Relaxed structures: P63/mmc ScAl3C3(0001) on R-3 CaPtF6(01-12)

6 cells of ScAl3C3(0001) on 2 of CaPtF6(01-12), with [01-10] along [01-1-1]; the film is strained by +1.1% and −0.2% in the plane and −0.1% along its normal. The learned potential PET-MAD placed the film on the substrate, for up to three pairs of terminations. DFT then relaxed up to 6 Å on each side of the interface, with the rest of the substrate held and the rest of the film rigid, and the same atoms of each slab alone.

The interface (54 Al, 54 C, 10 Ca, 60 F, 10 Pt and 18 Sc atoms), relaxed in r2SCAN+rVV10:
206
Lattice="0 5.7775 0 -10.1351 0 0 0 0 57.6" pbc="T T F"
F -6.671 0.218 6.875
F -1.604 0.218 6.875
F -9.07 0.809 7.944
F -4.002 0.809 7.944
F -8.251 3.914 7.892
F -3.183 3.914 7.892
Pt -7.51 5.602 8.539
Pt -2.443 5.602 8.539
Ca -9.995 2.684 8.667
Ca -4.927 2.684 8.667
F -5.953 4.605 9.121
F -0.885 4.605 9.121
F -6.787 1.51 9.182
F -1.72 1.51 9.182
F -8.353 5.184 10.278
F -3.285 5.184 10.278
F -9.25 2.327 10.701
F -4.182 2.327 10.701
F -6.614 2.965 11.734
F -1.546 2.965 11.734
F -5.777 0.303 11.774
F -0.709 0.303 11.774
Pt -5.067 1.999 12.4
Pt 0 1.999 12.4
Ca -7.601 4.888 12.4
Ca -2.534 4.888 12.4
F -9.427 3.704 13.018
F -4.359 3.704 13.018
F -8.571 1.044 13.059
F -3.504 1.044 13.059
F -5.923 1.666 14.117
F -0.856 1.666 14.117
F -6.746 4.555 14.467
F -1.678 4.555 14.467
F -9.165 5.176 15.525
F -4.098 5.176 15.525
F -8.31 2.516 15.566
F -3.242 2.516 15.566
Ca -5.067 1.333 16.184
Ca 0 1.333 16.184
Pt -7.601 4.221 16.184
Pt -2.534 4.221 16.184
F -6.893 0.149 16.803
F -1.825 0.149 16.803
F -6.037 3.267 16.843
F -0.97 3.267 16.843
F -8.457 3.888 17.901
F -3.389 3.888 17.901
F -9.279 1 18.251
F -4.212 1 18.251
F -6.631 1.621 19.309
F -1.564 1.621 19.309
F -5.776 4.739 19.35
F -0.708 4.739 19.35
Pt -10.125 0.674 19.932
Pt -5.065 0.66 19.95
Ca -2.489 3.54 19.983
Ca -7.576 3.578 20.127
F -9.493 2.39 20.52
F -4.311 2.355 20.504
F -8.469 5.674 20.522
F -3.533 5.448 20.658
F -5.802 0.301 21.698
F -0.697 0.255 21.695
F -8.322 3.883 22.175
F -2.434 3.75 22.35
F -5.561 3.389 22.504
F -2.827 1.152 22.952
Ca -4.17 5.184 23.176
Ca -9.234 5.492 23.275
F -7.423 1.197 23.371
Pt -1.512 2.456 23.57
Pt -6.763 2.964 23.983
F -0.195 3.743 24.364
F -6.035 4.725 24.61
F -0.459 1.188 24.682
F -3.523 4.01 24.894
F -4.71 1.12 25.143
F -8.378 5.404 25.306
F -8.004 2.369 25.459
Sc -6.714 0.641 25.637
Sc -10.022 2.613 26.341
Sc -3.546 2.558 26.253
C -1.651 3.545 27.507
C -6.725 0.582 27.78
C -3.352 0.806 27.847
C -10.098 0.855 27.802
C -4.948 3.486 27.763
C -8.559 3.529 27.879
Al -6.734 4.403 28.117
Al -3.29 4.627 28.118
Al -0.05 4.68 28.154
Al -5.111 1.548 28.262
Al -8.334 1.569 28.256
Al -1.672 1.669 28.268
Al -5.007 3.576 30.023
Al -6.722 0.624 30.111
Al -10.103 0.737 30.104
Al -3.344 0.71 30.078
Al -8.449 3.598 30.052
Al -1.663 3.609 30.182
C -8.385 1.639 30.307
C -5.058 1.629 30.309
C -1.659 1.677 30.316
C -6.722 4.474 30.285
C -3.339 4.55 30.272
C -10.129 4.575 30.28
Al -8.414 1.651 32.285
Al -5.035 1.651 32.285
Al -1.657 1.651 32.285
Al -10.103 4.539 32.285
Al -6.724 4.539 32.285
Al -3.346 4.539 32.285
C -10.102 0.692 32.993
C -6.724 0.692 32.993
C -3.346 0.692 32.993
C -8.413 3.581 32.993
C -5.035 3.581 32.993
C -1.657 3.581 32.993
Sc -10.102 2.61 34.449
Sc -6.724 2.61 34.449
Sc -3.346 2.61 34.449
Sc -8.413 5.499 34.449
Sc -5.035 5.499 34.449
Sc -1.657 5.499 34.449
C -8.413 1.64 35.905
C -5.035 1.64 35.905
C -1.657 1.64 35.905
C -10.102 4.529 35.905
C -6.724 4.529 35.905
C -3.346 4.529 35.905
Al -10.102 0.681 36.613
Al -6.724 0.681 36.613
Al -3.346 0.681 36.613
Al -8.413 3.57 36.613
Al -5.035 3.57 36.613
Al -1.657 3.57 36.613
C -10.103 0.682 38.62
C -6.724 0.682 38.62
C -3.346 0.682 38.62
Al -8.413 1.634 38.62
Al -5.035 1.634 38.62
Al -1.657 1.634 38.62
C -8.413 3.571 38.62
C -5.035 3.571 38.62
C -1.657 3.571 38.62
Al -10.103 4.523 38.62
Al -6.724 4.523 38.62
Al -3.346 4.523 38.62
Al -10.103 0.681 40.627
Al -6.724 0.681 40.627
Al -3.346 0.681 40.627
Al -8.413 3.57 40.627
Al -5.035 3.57 40.627
Al -1.657 3.57 40.627
C -8.413 1.64 41.335
C -5.035 1.64 41.335
C -1.657 1.64 41.335
C -10.103 4.528 41.335
C -6.724 4.528 41.335
C -3.346 4.528 41.335
Sc -10.103 2.611 42.791
Sc -6.724 2.611 42.791
Sc -3.346 2.611 42.791
Sc -8.413 5.499 42.791
Sc -5.035 5.499 42.791
Sc -1.657 5.499 42.791
C -10.103 0.692 44.247
C -6.724 0.692 44.247
C -3.346 0.692 44.247
C -8.413 3.581 44.247
C -5.035 3.581 44.247
C -1.657 3.581 44.247
Al -8.414 1.651 44.954
Al -5.035 1.651 44.954
Al -1.657 1.651 44.954
Al -10.103 4.539 44.954
Al -6.724 4.539 44.954
Al -3.346 4.539 44.954
C -10.104 4.543 46.92
C -6.726 4.543 46.92
C -3.347 4.543 46.92
Al -10.104 0.701 47.005
Al -6.726 0.701 47.005
Al -3.347 0.701 47.005
C -8.415 1.643 47.014
C -5.037 1.643 47.014
C -1.658 1.643 47.014
Al -8.415 3.58 46.979
Al -5.036 3.58 46.979
Al -1.658 3.58 46.979
Al -10.104 4.43 48.883
Al -6.725 4.43 48.883
Al -3.347 4.43 48.883
Al -8.415 1.758 49.121
Al -5.037 1.758 49.121
Al -1.658 1.758 49.121
C -8.414 3.684 49.508
C -5.035 3.684 49.508
C -1.657 3.684 49.508
C -10.102 0.58 49.742
C -6.723 0.58 49.742
C -3.345 0.58 49.742
Sc -8.415 5.359 50.773
Sc -5.036 5.359 50.773
Sc -1.658 5.359 50.773

The strained slab of P63/mmc ScAl3C3(0001) alone (54 Al, 54 C and 18 Sc atoms), relaxed in r2SCAN+rVV10:
126
Lattice="0 5.7775 0 -10.1351 0 0 0 0 38.4" pbc="T T F"
Sc -10.111 2.685 7.013
Sc -8.278 5.601 7.093
Sc -3.442 2.552 7.169
C -9.993 0.81 8.083
C -1.639 3.529 8.095
C -8.503 3.686 8.097
C -6.841 0.613 8.393
C -3.339 0.814 8.399
C -4.911 3.497 8.384
Al -6.614 4.438 8.836
Al -3.302 4.667 8.814
Al -5.156 1.547 8.884
Al -1.591 1.583 8.918
Al -8.345 1.795 8.934
Al -0.077 4.681 8.87
Al -4.978 3.556 10.718
Al -6.743 0.662 10.798
Al -3.358 0.73 10.758
C -5.064 1.628 10.934
C -8.419 1.695 10.923
C -1.627 1.67 10.918
C -6.701 4.504 10.9
C -10.104 4.582 10.883
C -3.313 4.563 10.898
Al -8.404 3.631 10.998
Al -1.659 3.603 10.969
Al -10.084 0.737 11.057
Al -8.405 1.669 12.918
Al -5.027 1.669 12.918
Al -1.648 1.669 12.918
Al -10.094 4.558 12.918
Al -6.716 4.558 12.918
Al -3.337 4.558 12.918
C -10.094 0.711 13.625
C -6.716 0.711 13.625
C -3.337 0.711 13.625
C -8.405 3.599 13.625
C -5.027 3.599 13.625
C -1.648 3.599 13.625
Sc -10.094 2.629 15.081
Sc -6.716 2.629 15.081
Sc -3.337 2.629 15.081
Sc -8.405 5.518 15.081
Sc -5.027 5.518 15.081
Sc -1.648 5.518 15.081
C -8.405 1.658 16.537
C -5.027 1.658 16.537
C -1.648 1.658 16.537
C -10.094 4.547 16.537
C -6.716 4.547 16.537
C -3.337 4.547 16.537
Al -10.094 0.7 17.245
Al -6.716 0.7 17.245
Al -3.337 0.7 17.245
Al -8.405 3.588 17.245
Al -5.027 3.588 17.245
Al -1.648 3.588 17.245
C -10.094 0.701 19.252
C -6.716 0.701 19.252
C -3.337 0.701 19.252
Al -8.405 1.653 19.252
Al -5.027 1.653 19.252
Al -1.648 1.653 19.252
C -8.405 3.589 19.252
C -5.027 3.589 19.252
C -1.648 3.589 19.252
Al -10.094 4.541 19.252
Al -6.716 4.541 19.252
Al -3.337 4.541 19.252
Al -10.094 0.7 21.259
Al -6.716 0.7 21.259
Al -3.337 0.7 21.259
Al -8.405 3.589 21.259
Al -5.027 3.589 21.259
Al -1.648 3.589 21.259
C -8.405 1.658 21.967
C -5.027 1.658 21.967
C -1.648 1.658 21.967
C -10.094 4.547 21.967
C -6.716 4.547 21.967
C -3.337 4.547 21.967
Sc -10.094 2.629 23.423
Sc -6.716 2.629 23.423
Sc -3.337 2.629 23.423
Sc -8.405 5.518 23.423
Sc -5.027 5.518 23.423
Sc -1.648 5.518 23.423
C -10.094 0.711 24.879
C -6.716 0.711 24.879
C -3.337 0.711 24.879
C -8.405 3.599 24.879
C -5.027 3.599 24.879
C -1.648 3.599 24.879
Al -8.405 1.669 25.586
Al -5.027 1.669 25.586
Al -1.648 1.669 25.586
Al -10.094 4.558 25.586
Al -6.716 4.558 25.586
Al -3.337 4.558 25.586
Al -10.096 0.72 27.637
Al -6.717 0.72 27.637
Al -3.339 0.72 27.637
C -8.407 1.662 27.646
C -5.028 1.662 27.646
C -1.65 1.662 27.646
Al -8.406 3.598 27.611
Al -5.028 3.598 27.611
Al -1.65 3.598 27.611
C -10.096 4.561 27.552
C -6.717 4.561 27.552
C -3.339 4.561 27.552
Al -10.095 4.448 29.515
Al -6.717 4.448 29.515
Al -3.338 4.448 29.515
Al -8.406 1.777 29.753
Al -5.028 1.777 29.753
Al -1.65 1.777 29.753
C -8.405 3.703 30.139
C -5.027 3.703 30.139
C -1.649 3.703 30.139
C -10.093 0.598 30.374
C -6.715 0.598 30.374
C -3.337 0.598 30.374
Sc -8.406 5.377 31.405
Sc -5.028 5.377 31.405
Sc -1.649 5.377 31.405
